Relaxed surfaces of NaPd2Ag (I4/mmm)

Miller indices refer to the conventional cell with roughly a = 4.1 Å, c = 16.2 Å. A slab's termination, or an adsorbate's site, needn't be the most stable one. Unless it was free, the lattice is the bulk crystal's, which may come from another functional.

A (114) slab (10 Ag, 10 Na and 20 Pd atoms), relaxed in r2SCAN:
40
Lattice="5.6812 0 0 2.8406 9.9201 0 0 0 24.1571" pbc="T T F"
Na 5.681 1.583 6.734
Na 5.682 6.548 6.824
Ag 2.84 1.58 7.498
Pd 1.446 4.029 7.542
Pd 4.238 4.029 7.543
Ag 2.842 6.563 7.517
Pd 4.263 9.009 7.53
Pd 7.101 9.009 7.531
Ag 5.682 0.066 9.699
Ag 5.682 5.034 9.695
Na 2.841 0.013 9.799
Pd 1.394 2.482 9.753
Pd 4.288 2.482 9.753
Na 2.842 4.983 9.805
Pd 4.297 7.451 9.751
Pd 7.067 7.451 9.751
Pd 1.397 0.893 12.079
Pd 4.284 0.893 12.078
Ag 2.84 3.363 12.065
Na 5.681 3.4 12.099
Pd 4.261 5.853 12.079
Pd 7.101 5.853 12.079
Na 2.841 8.306 12.058
Ag 5.681 8.343 12.092
Na 2.84 1.773 14.358
Pd 1.454 4.256 14.406
Pd 4.224 4.256 14.406
Na 5.68 6.723 14.352
Pd 4.234 9.224 14.404
Pd 7.128 9.224 14.404
Ag 5.68 1.72 14.458
Ag 2.839 6.672 14.462
Pd 1.421 2.697 16.626
Pd 4.259 2.697 16.627
Ag 5.68 5.143 16.64
Pd 4.284 7.677 16.614
Pd 7.076 7.677 16.615
Ag 2.841 0.206 16.659
Na 2.839 5.158 17.333
Na 5.681 0.203 17.423

A (110) slab (8 Ag, 8 Na and 16 Pd atoms), relaxed in r2SCAN with the first 12 atoms held:
32
Lattice="5.6812 0 0 -2.8406 8.1322 0 0 0 26.1823" pbc="T T F"
Ag 0 2.029 11.671
Na 2.841 2.013 11.671
Na 0 6.119 11.671
Ag 2.841 6.103 11.671
Pd 1.42 0 13.091
Pd 4.261 0 13.091
Pd -1.42 4.066 13.091
Pd 1.42 4.066 13.091
Na 0 2.013 14.511
Ag 2.841 2.029 14.511
Ag 0 6.103 14.511
Na 2.841 6.119 14.511
Pd 1.422 0 7.717
Pd 4.259 0 7.717
Na 0 2.494 8.264
Na 2.841 5.638 8.264
Ag 2.841 2.061 8.917
Ag 0 6.071 8.917
Pd 1.364 0 10.303
Pd 4.317 0 10.303
Pd -1.42 4.066 10.281
Pd 1.42 4.066 10.281
Pd 1.425 0 15.906
Pd 4.256 0 15.906
Pd -1.42 4.066 15.862
Pd 1.42 4.066 15.862
Ag 0 1.972 17.289
Ag 2.841 6.16 17.289
Na 2.841 1.72 17.774
Na 0 6.412 17.774
Pd -1.42 4.066 18.456
Pd 1.42 4.066 18.456

A (112) slab (16 Ag, 16 Na and 32 Pd atoms), relaxed in r2SCAN:
64
Lattice="5.6812 0 0 0 17.228 0 0 0 25.5468" pbc="T T F"
Na 2.841 9.126 7.37
Pd 1.452 11.653 7.601
Pd 4.229 11.653 7.601
Na 2.841 1.156 7.775
Ag 0 9.387 8.204
Ag 0 0.917 8.349
Na 0 4.493 8.612
Pd 1.4 7.046 8.882
Pd 4.281 7.046 8.882
Pd 1.47 15.888 8.903
Pd 4.211 15.888 8.903
Na 0 13.511 9.117
Ag 2.841 13.449 9.297
Ag 2.841 4.756 9.502
Pd 1.439 2.431 10.127
Pd 4.242 2.431 10.127
Pd 1.431 10.988 10.103
Pd 4.25 10.988 10.103
Ag 2.841 8.647 10.624
Ag 2.841 0.122 10.782
Na 0 8.584 10.846
Na 0 0.024 10.936
Pd 1.389 6.222 11.448
Pd 4.292 6.222 11.448
Pd 1.418 14.886 11.451
Pd 4.263 14.886 11.451
Ag 0 3.892 11.994
Ag 0 12.526 11.975
Na 2.841 12.525 12.065
Na 2.841 3.885 12.206
Pd 1.435 10.105 12.707
Pd 4.247 10.105 12.707
Pd 1.435 1.502 12.84
Pd 4.247 1.502 12.84
Na 2.841 7.723 13.341
Na 2.841 16.311 13.482
Ag 0 7.716 13.553
Ag 0 16.31 13.572
Pd 1.389 5.386 14.099
Pd 4.292 5.386 14.099
Pd 1.418 13.949 14.096
Pd 4.263 13.949 14.096
Na 0 11.584 14.611
Na 0 3.024 14.701
Ag 2.841 11.485 14.764
Ag 2.841 2.961 14.923
Pd 1.431 0.62 15.444
Pd 4.25 0.62 15.444
Pd 1.439 9.177 15.42
Pd 4.242 9.177 15.42
Ag 2.841 6.852 16.045
Ag 2.841 15.386 16.249
Na 0 15.324 16.43
Pd 1.47 12.948 16.644
Pd 4.211 12.948 16.644
Pd 1.4 4.562 16.665
Pd 4.281 4.562 16.665
Na 0 7.114 16.934
Ag 0 10.69 17.198
Ag 0 2.221 17.343
Na 2.841 10.452 17.772
Pd 1.452 17.183 17.946
Pd 4.229 17.183 17.946
Na 2.841 2.481 18.176

A (116) slab (24 Ag, 24 Na and 48 Pd atoms), relaxed in r2SCAN:
96
Lattice="5.6812 0 0 0 23.5586 0 0 0 26.5864" pbc="T T F"
Na 2.841 11.94 7.385
Na 2.841 0.23 7.578
Pd 1.399 9.362 7.589
Pd 4.282 9.362 7.589
Na 0 5.314 7.896
Ag 0 0.583 7.98
Ag 0 11.814 8.072
Na 0 16.799 8.242
Pd 1.467 2.747 8.445
Pd 4.214 2.747 8.445
Pd 1.421 14.208 8.558
Pd 4.26 14.208 8.558
Ag 2.841 5.096 8.848
Ag 2.841 16.629 9.014
Pd 1.423 7.406 9.367
Pd 4.258 7.406 9.367
Na 0 21.524 9.432
Pd 1.451 19.005 9.546
Pd 4.23 19.005 9.546
Ag 2.841 9.939 9.859
Ag 2.841 21.495 9.873
Na 0 9.843 9.981
Pd 1.47 0.398 10.247
Pd 4.211 0.398 10.247
Pd 1.454 12.276 10.445
Pd 4.227 12.276 10.445
Ag 0 2.945 10.742
Na 2.841 2.9 10.822
Ag 0 14.757 10.872
Na 2.841 14.663 10.982
Pd 1.383 5.346 11.19
Pd 4.298 5.346 11.19
Pd 1.4 17.095 11.422
Pd 4.281 17.095 11.422
Ag 0 7.766 11.823
Na 2.841 7.813 11.767
Ag 0 19.582 11.872
Na 2.841 19.557 11.956
Pd 1.391 21.977 12.218
Pd 4.29 21.977 12.218
Pd 1.43 10.226 12.355
Pd 4.251 10.226 12.355
Na 0 0.83 12.684
Ag 2.841 0.84 12.728
Ag 2.841 12.637 12.949
Na 0 12.661 12.854
Pd 1.402 3.268 13.21
Pd 4.279 3.268 13.21
Pd 1.402 15.079 13.377
Pd 4.279 15.079 13.377
Ag 2.841 5.71 13.637
Na 0 5.686 13.733
Na 0 17.517 13.903
Ag 2.841 17.507 13.858
Pd 1.43 8.121 14.232
Pd 4.251 8.121 14.232
Pd 1.391 19.929 14.368
Pd 4.29 19.929 14.368
Na 2.841 22.349 14.631
Ag 0 22.324 14.714
Na 2.841 10.534 14.82
Ag 0 10.581 14.763
Pd 1.4 1.252 15.165
Pd 4.281 1.252 15.165
Pd 1.383 13.001 15.396
Pd 4.298 13.001 15.396
Na 2.841 3.684 15.605
Ag 0 3.59 15.714
Ag 0 15.402 15.844
Na 2.841 15.447 15.765
Pd 1.454 6.071 16.142
Pd 4.227 6.071 16.142
Pd 1.47 17.949 16.339
Pd 4.211 17.949 16.339
Na 0 8.504 16.605
Ag 2.841 8.408 16.727
Ag 2.841 20.411 16.713
Pd 1.451 22.9 17.04
Pd 4.23 22.9 17.04
Pd 1.423 10.941 17.219
Pd 4.258 10.941 17.219
Na 0 20.382 17.154
Ag 2.841 1.718 17.573
Ag 2.841 13.251 17.739
Pd 1.421 4.139 18.028
Pd 4.26 4.139 18.028
Pd 1.467 15.6 18.142
Pd 4.214 15.6 18.142
Na 0 1.547 18.344
Ag 0 6.533 18.514
Ag 0 17.764 18.607
Na 0 13.033 18.691
Pd 1.399 8.985 18.997
Pd 4.282 8.985 18.997
Na 2.841 18.117 19.008
Na 2.841 6.407 19.201
